Relaxed crystal structures

SrAuSi (P213), relaxed in r2SCAN:
{"group": "P2_13", "cell": {"a": 6.64}, "sites": [["Sr", "4a", 0.108, 0.108, 0.108], ["Au", "4a", 0.4084, 0.4084, 0.4084], ["Si", "4a", 0.8207, 0.8207, 0.8207]]}

BaAuSi (Pmmm), relaxed in r2SCAN:
{"group": "Pmmm", "cell": {"a": 4.424, "b": 7.548, "c": 4.921}, "sites": [["Ba", "1b", 0.5, 0, 0], ["Ba", "1e", 0, 0.5, 0], ["Au", "2n", 0, 0.1912, 0.5], ["Si", "2p", 0.5, 0.3418, 0.5]]}

SrAuSi (I-4m2), relaxed in r2SCAN:
{"group": "I-4m2", "cell": {"a": 4.4, "c": 15.098}, "sites": [["Sr", "2a", 0, 0, 0], ["Sr", "2c", 0, 0.5, 0.25], ["Au", "4e", 0, 0, 0.4075], ["Si", "4f", 0, 0.5, 0.672]]}

AcAuAl (Pnma), relaxed in r2SCAN:
{"group": "Pnma", "cell": {"a": 7.903, "b": 4.736, "c": 8.045}, "sites": [["Ac", "4c", 0.0122, 0.25, 0.195], ["Au", "4c", 0.304, 0.25, 0.9106], ["Al", "4c", 0.1714, 0.25, 0.5799]]}

BaAuSi (P213), relaxed in PBEsol:
{"group": "P2_13", "cell": {"a": 6.751}, "sites": [["Ba", "4a", 0.1114, 0.1114, 0.1114], ["Au", "4a", 0.4015, 0.4015, 0.4015], ["Si", "4a", 0.8303, 0.8303, 0.8303]]}
